Relaxed surfaces of InO2H (Pmn21)

Miller indices refer to the conventional cell with roughly a = 3.3 Å, b = 4.5 Å, c = 5.2 Å. A slab's termination, or an adsorbate's site, needn't be the most stable one. Unless it was free, the lattice is the bulk crystal's, which may come from another functional.

A (010) slab (6 H, 6 In and 12 O atoms), relaxed in r2SCAN+rVV10:
24
Lattice="3.2668 0 0 0 5.256 0 0 0 29.8343" pbc="T T F"
H 0 2.295 7.144
O 0 2.902 7.889
In 1.633 2.752 9.333
O 1.633 4.644 10.155
O 0 1.987 10.436
In 0 0.06 11.321
H 0 2.81 11.744
O 0 3.433 12.549
O 1.633 0.798 12.669
H 1.633 0.186 13.486
In 1.633 2.694 13.879
O 1.633 4.604 14.806
O 0 1.976 15.028
In 0 0.066 15.955
H 0 2.814 16.348
O 0 3.426 17.165
O 1.633 0.806 17.286
H 1.633 0.182 18.091
In 1.633 2.688 18.513
O 1.633 4.615 19.399
O 0 2.016 19.68
In 0 0.124 20.501
O 1.633 0.274 21.946
H 1.633 4.923 22.69

A (110) slab (8 H, 8 In and 16 O atoms), relaxed in r2SCAN+rVV10:
32
Lattice="5.256 0 0 0 5.6174 0 0 0 23.5519" pbc="T T F"
O 4.434 4.683 7.126
O 3.452 1.857 7.17
H 5.087 3.99 7.405
H 2.799 1.171 7.468
In 5.234 0.875 7.894
In 2.668 3.688 7.916
O 1.857 0.006 8.324
O 0.762 2.814 8.289
O 4.508 0.948 9.926
O 3.364 3.736 9.894
In 2.553 0.024 10.441
H 5.103 0.253 10.441
In 0.024 2.984 10.353
H 2.528 2.697 10.624
O 1.889 2.029 11.067
O 0.679 4.859 11.076
O 4.517 2.803 12.485
O 3.307 5.59 12.476
H 5.156 2.135 12.928
H 2.475 4.578 13.111
In 5.181 4.808 13.111
In 2.652 1.847 13.199
O 1.88 3.884 13.626
O 0.736 1.096 13.658
O 4.485 4.825 15.228
O 3.39 2.018 15.263
In 0.04 1.143 15.636
In 2.606 3.956 15.658
H 2.459 0.841 16.147
H 0.171 3.661 16.084
O 1.806 0.148 16.426
O 0.824 2.974 16.382

A (120) slab (12 H, 12 In and 24 O atoms), relaxed in r2SCAN+rVV10:
48
Lattice="5.256 0 0 0 7.9731 0 0 0 26.1006" pbc="T T F"
H 3.024 6.847 7.191
O 2.292 6.447 7.678
O 3.345 2.624 7.862
In 2.598 4.445 8.218
O 0.65 4.004 8.748
O 4.467 0.074 8.806
In 5.092 2.071 8.845
H 2.441 1.861 8.858
H 5.121 7.532 9.352
O 1.838 1.401 9.561
In 2.643 7.301 9.754
O 3.342 5.288 9.982
In 0.017 4.769 10.641
O 0.747 6.75 10.555
O 4.473 2.69 10.839
H 2.518 4.585 11.005
H 5.097 2.195 11.512
O 1.877 4.078 11.635
O 3.327 0.012 11.67
In 2.581 1.987 11.708
In 5.244 7.441 12.429
O 0.684 1.476 12.473
O 4.527 5.353 12.676
H 2.506 7.204 12.741
H 5.134 4.9 13.359
O 1.899 6.751 13.425
O 3.312 2.655 13.628
In 2.616 4.663 13.672
In 5.209 2.144 14.393
O 0.699 4.119 14.431
O 4.505 0.053 14.465
H 2.469 1.936 14.589
H 5.146 7.519 15.096
O 1.845 1.441 15.262
O 3.375 5.354 15.546
In 2.645 7.336 15.46
O 0.714 6.816 16.119
In 0.015 4.803 16.346
O 4.466 2.73 16.54
H 2.493 4.572 16.749
H 5.069 2.27 17.242
In 2.464 2.06 17.255
O 1.839 4.057 17.295
O 3.278 0.127 17.353
In 5.226 7.659 17.883
O 0.717 1.507 18.239
O 4.92 5.657 18.423
H 0.396 5.258 18.909

A (010) slab (10 H, 10 In and 20 O atoms), relaxed in r2SCAN+rVV10 with the first 16 atoms held:
40
Lattice="3.2668 0 0 0 5.256 0 0 0 38.9739" pbc="T T F"
O 0 1.897 15.018
In 0 5.252 15.953
H 0 2.738 16.31
O 0 3.343 17.125
O 1.633 0.715 17.279
H 1.633 0.11 18.095
In 1.633 2.624 18.452
O 1.633 4.525 19.386
O 0 1.897 19.588
In 0 5.252 20.522
H 0 2.738 20.879
O 0 3.343 21.695
O 1.633 0.715 21.849
H 1.633 0.11 22.664
In 1.633 2.624 23.021
O 1.633 4.525 23.956
H 0 2.235 7.132
O 0 2.834 7.883
In 1.633 2.678 9.325
O 1.633 4.571 10.147
O 0 1.913 10.429
In 0 5.242 11.314
H 0 2.735 11.734
O 0 3.358 12.54
O 1.633 0.724 12.662
H 1.633 0.113 13.481
In 1.633 2.621 13.868
O 1.633 4.53 14.797
O 0 1.902 24.177
In 0 5.249 25.106
H 0 2.741 25.493
O 0 3.352 26.312
O 1.633 0.73 26.434
H 1.633 0.107 27.24
In 1.633 2.614 27.66
O 1.633 4.541 28.545
O 0 1.943 28.827
In 0 0.05 29.649
O 1.633 0.206 31.091
H 1.633 4.863 31.842

A (110) slab (12 H, 12 In and 24 O atoms), relaxed in r2SCAN+rVV10 with the first 16 atoms held:
48
Lattice="5.256 0 0 0 5.6174 0 0 0 28.867" pbc="T T F"
O 3.359 0 12.499
O 4.541 2.828 12.485
H 5.146 2.165 12.959
In 0.004 4.857 13.042
In 2.632 1.874 13.167
H 2.518 4.567 13.25
O 0.731 1.114 13.71
O 1.913 3.903 13.724
O 4.541 4.728 15.143
O 3.359 1.9 15.157
H 5.146 4.064 15.617
In 0.004 1.139 15.7
In 2.632 3.774 15.825
H 2.518 0.849 15.908
O 1.913 0.186 16.382
O 0.731 3.014 16.368
O 4.488 4.681 7.124
O 3.502 1.856 7.168
H 5.138 3.986 7.405
H 2.852 1.167 7.471
In 0.038 0.874 7.878
In 2.716 3.689 7.911
O 1.915 0.006 8.328
O 0.81 2.812 8.285
O 4.56 0.935 9.91
O 3.408 3.717 9.892
H 5.165 0.246 10.408
In 0.061 2.965 10.354
In 2.628 0.009 10.457
H 2.568 2.694 10.607
O 0.746 4.845 11.042
O 1.925 2.022 11.05
O 4.553 0.991 17.817
O 3.374 3.787 17.825
H 5.196 0.32 18.26
In 0 3.005 18.41
In 2.689 0.049 18.513
H 2.537 2.767 18.459
O 1.932 2.079 18.957
O 0.78 4.914 18.975
O 4.543 3.008 20.539
O 3.438 0.201 20.582
In 2.666 2.139 20.989
In 0.088 4.942 20.956
H 0.224 1.846 21.396
H 2.51 4.645 21.462
O 0.874 1.158 21.699
O 1.86 3.95 21.743
